Relaxed surfaces of Zn3Se2S (Cc)

Miller indices refer to the conventional cell with roughly a = 6.9 Å, b = 12.0 Å, c = 6.9 Å, beta = 109.5°. A slab's termination, or an adsorbate's site, needn't be the most stable one. Unless it was free, the lattice is the bulk crystal's, which may come from another functional.

A (010) slab (4 S, 8 Se and 12 Zn atoms), relaxed in r2SCAN with the first 8 atoms held:
24
Lattice="6.822 0 0 -2.2719 6.4357 0 0 0 23.8809" pbc="T T F"
Zn -1.137 3.219 10.922
Zn 3.46 0.121 10.992
S 3.457 2.462 10.968
Se -1.093 5.676 10.999
Se 0.04 2.464 12.937
Zn 2.355 3.242 12.882
Zn 0.08 0.024 13.041
Se 2.315 5.682 12.986
Se 3.381 2.534 6.913
Se -1.18 5.72 6.858
Zn 3.153 0.252 7.483
Zn 5.472 3.459 7.57
Zn 0.089 0.091 8.931
Zn 2.317 3.191 9.009
Se 2.348 5.656 9.046
S 0.066 2.446 9.053
Se 3.48 2.44 14.907
Zn -1.045 3.308 15.016
S -1.073 5.667 14.951
Zn 1.159 6.423 15.062
Zn 6.54 0.23 16.391
Zn 2.01 3.529 16.444
S 2.287 5.712 16.951
Se -0.036 2.503 17.084

A (010) slab (4 S, 8 Se and 12 Zn atoms), relaxed in r2SCAN:
24
Lattice="6.822 0 0 -2.2719 6.4357 0 0 0 23.9316" pbc="T T F"
Se 0.016 2.487 6.853
S 2.327 5.668 6.927
Zn 6.568 0.202 7.464
Zn 2.079 3.492 7.494
Zn 1.279 6.414 8.842
Zn -0.964 3.178 8.973
Se -1.023 5.63 9.025
Se 3.526 2.411 9.066
Se 2.371 5.637 10.938
Zn 0.11 0.076 11.026
S 0.104 2.423 10.961
Zn 2.338 3.178 11.099
Zn -1.073 3.178 12.833
Zn 3.521 0.076 12.906
S 3.515 2.423 12.97
Se -1.04 5.637 12.993
Se 0.115 2.411 14.865
Se 2.388 5.63 14.907
Zn 2.447 3.178 14.958
Zn -2.132 6.414 15.09
Zn 5.49 3.492 16.438
Zn 3.157 0.202 16.468
S -1.084 5.668 17.004
Se 3.427 2.487 17.079

A (101) slab (12 S, 24 Se and 36 Zn atoms), relaxed in r2SCAN with the first 24 atoms held:
72
Lattice="11.1408 0 0 0 11.8235 0 0 0 23.9187" pbc="T T F"
Zn 11.137 6.828 10.911
Zn 5.567 10.908 10.911
Se 1.399 0.994 10.971
S 6.97 0.962 10.976
Zn 5.62 2.876 10.975
Zn 0.049 3.036 10.975
S 1.399 4.95 10.976
Se 6.97 4.918 10.971
Zn 5.539 6.899 11.037
Se 1.393 8.843 10.974
Se 6.964 8.892 10.974
Zn 11.109 10.837 11.037
Zn 8.351 0.916 12.881
Se 9.748 2.931 12.944
Se 4.178 2.98 12.944
Zn 2.781 4.996 12.881
S 4.183 6.874 12.946
Se 9.754 6.905 12.941
Zn 2.834 8.788 12.946
Zn 8.404 8.947 12.946
Se 4.184 10.83 12.941
S 9.754 10.862 12.946
Zn 2.753 0.987 13.008
Zn 8.323 4.925 13.008
Se 1.478 8.885 6.842
Se 7.048 8.85 6.842
Se 7.043 0.986 6.871
Se 1.473 4.926 6.871
S 1.489 0.964 6.973
S 7.06 4.948 6.973
Zn 0.421 2.886 7.481
Zn 5.992 3.026 7.481
Zn 5.96 6.845 7.493
Zn 0.326 6.911 7.522
Zn 5.896 10.824 7.522
Zn 0.39 10.89 7.493
Zn 2.782 0.918 8.893
Zn 8.352 4.993 8.893
Zn 8.343 8.791 8.908
Zn 2.773 8.944 8.908
Zn 8.257 0.988 8.984
Se 4.155 2.945 9.01
Se 9.726 2.967 9.01
Zn 2.687 4.924 8.984
Se 4.137 6.907 9.034
S 9.737 6.888 9.018
S 4.166 10.847 9.018
Se 9.707 10.829 9.034
S 1.355 0.977 14.894
Se 6.944 0.994 14.889
Se 1.374 4.918 14.889
S 6.925 4.934 14.894
Zn 5.525 6.835 14.923
Se 1.366 8.878 14.908
Se 6.937 8.857 14.908
Zn 11.095 10.9 14.923
Zn 11.127 2.891 15.012
Zn 5.556 3.021 15.012
Zn 11.077 6.892 15.04
Zn 5.507 10.843 15.04
Zn 3.109 0.945 16.365
Zn 8.68 4.967 16.365
Zn 8.77 8.823 16.441
Zn 3.2 8.913 16.441
Zn 8.741 0.988 16.459
Zn 3.171 4.924 16.459
S 9.77 6.864 16.941
S 4.2 10.871 16.941
Se 4.261 2.909 17.076
Se 9.831 3.003 17.076
Se 4.325 6.911 17.051
Se 9.896 10.824 17.051

A (13-3) slab (12 S, 24 Se and 36 Zn atoms), relaxed in r2SCAN with the first 24 atoms held:
72
Lattice="11.8217 0 0 -3.9425 11.1468 0 0 0 23.9324" pbc="T T F"
Zn 0.461 6.222 10.909
Zn 0.451 0.595 10.974
Zn 8.461 0.609 10.988
Zn 4.472 0.746 10.979
S -1.437 4.848 10.995
Se 2.493 4.841 10.985
Se 6.423 4.816 10.966
Zn 8.459 6.18 10.987
Se -1.435 10.424 10.991
Se 2.484 10.403 10.977
S 6.419 10.388 10.972
Zn 4.471 6.282 11.053
Se 0.516 2.043 12.947
S 4.452 2.029 12.941
Zn 6.363 3.383 12.943
Zn 10.383 3.534 12.948
Se 0.513 7.603 12.936
Zn 6.372 9.009 12.879
Se 8.419 2.064 12.96
Zn 2.551 3.396 12.958
S 4.474 7.635 12.965
Se 8.404 7.628 12.955
Zn 2.549 8.967 12.956
Zn -1.439 9.069 13.023
Se 2.468 10.33 6.85
Se 2.504 4.747 6.854
Se -1.448 4.763 6.88
Se -1.432 10.329 6.86
S 6.415 4.737 6.977
S 6.435 10.32 7.004
Zn 0.48 0.245 7.489
Zn 8.446 0.234 7.49
Zn 4.461 0.358 7.545
Zn 4.514 5.829 7.505
Zn 8.333 5.812 7.489
Zn 0.535 5.91 7.526
Zn 6.373 3.444 8.895
Zn 2.555 3.456 8.924
Zn -1.381 9.025 8.921
Zn 2.414 9.025 8.909
Se 0.517 2.077 9.024
S 4.465 2.081 9.044
Se 8.408 2.074 9.019
Zn 10.373 3.551 8.995
S 0.515 7.631 9.028
Se 8.41 7.646 9.021
Se 4.455 7.666 9.033
Zn 6.435 9.111 8.974
Zn 4.409 0.693 14.926
S -1.454 4.864 14.882
Se 2.5 4.867 14.915
Se 6.43 4.858 14.908
Se 2.492 10.439 14.914
Se 6.436 10.416 14.896
S -1.448 10.461 14.904
Zn 0.567 0.673 15.017
Zn 0.456 6.231 15.005
Zn 8.46 6.24 15.013
Zn 4.471 6.336 14.966
Zn 8.421 0.73 15.05
Zn 6.467 3.027 16.445
Zn 10.339 3.112 16.356
Zn 2.521 8.601 16.444
Zn 6.401 8.588 16.436
Zn -1.444 8.727 16.395
Zn 2.5 3.064 16.479
S 8.434 2.041 16.949
S 4.459 7.55 16.931
Se 4.477 1.888 17.057
Se 0.48 1.971 17.08
Se 0.499 7.529 17.071
Se 8.43 7.536 17.08

A (33-1) slab (12 S, 24 Se and 36 Zn atoms), relaxed in r2SCAN with the first 24 atoms held:
72
Lattice="6.8259 0 0 -0.0061 19.2988 0 0 0 23.9202" pbc="T T F"
Zn 2.038 6.349 10.911
Zn 4.314 9.566 10.912
Zn 4.208 0.004 10.96
S 4.262 2.357 10.957
Zn 6.47 3.137 10.96
Se 6.537 5.579 10.954
Se 1.996 8.794 10.967
Se 4.285 12.011 10.976
Zn 6.606 12.786 11.039
Se 6.576 15.228 10.978
Zn 2.048 16.086 11.029
S 2.022 18.439 10.981
Se 0.861 2.362 12.938
Zn 3.179 3.134 12.882
Se 3.149 5.579 12.946
Se 5.441 8.796 12.948
Zn 3.067 12.871 12.93
S 3.121 15.224 12.927
Zn 5.329 16.004 12.93
Se 5.396 18.446 12.924
Zn 0.896 19.216 12.881
Zn 5.47 6.354 13.01
Zn 0.913 9.654 12.999
S 0.887 12.008 12.951
Se 1.881 18.475 6.84
Se 4.173 2.462 6.86
Se 6.502 5.672 6.862
Se 1.996 8.825 6.861
S 6.472 15.231 6.946
S 4.26 12.022 6.97
Zn 3.961 0.169 7.443
Zn 6.266 3.391 7.47
Zn 1.773 6.558 7.542
Zn 4.037 9.843 7.543
Zn 6.198 13.056 7.495
Zn 1.622 16.198 7.461
Zn 5.392 6.418 8.906
Zn 0.842 9.523 8.892
Zn 3.197 12.76 8.883
Zn 5.464 15.988 8.883
Se 0.915 2.341 9.028
Zn 3.223 3.202 8.986
S 3.194 5.567 9.03
S 5.435 8.775 9.006
Se 0.88 11.971 9.003
Se 3.149 15.208 9.011
Se 5.43 18.437 9.015
Zn 0.95 19.18 8.981
Se 4.316 2.369 14.914
S 6.59 5.562 14.908
S 2.013 8.767 14.877
Se 4.286 11.987 14.875
Zn 6.628 12.739 14.942
Se 6.582 15.196 14.882
Zn 2.085 15.978 14.933
Se 2.041 18.431 14.898
Zn 6.617 3.209 15.021
Zn 1.969 6.404 14.983
Zn 4.241 9.53 14.998
Zn 4.354 19.225 15.033
Zn 0.528 0.216 16.404
Zn 2.757 3.372 16.425
Zn 5.129 6.531 16.375
Zn 0.602 9.754 16.376
Zn 5.159 16.317 16.443
Zn 2.865 13.049 16.466
S 0.79 2.399 16.943
Se 3.027 5.646 17.05
Se 5.355 8.799 17.041
Se 0.801 12.025 17.048
S 5.405 18.505 16.959
Se 3.085 15.333 17.065
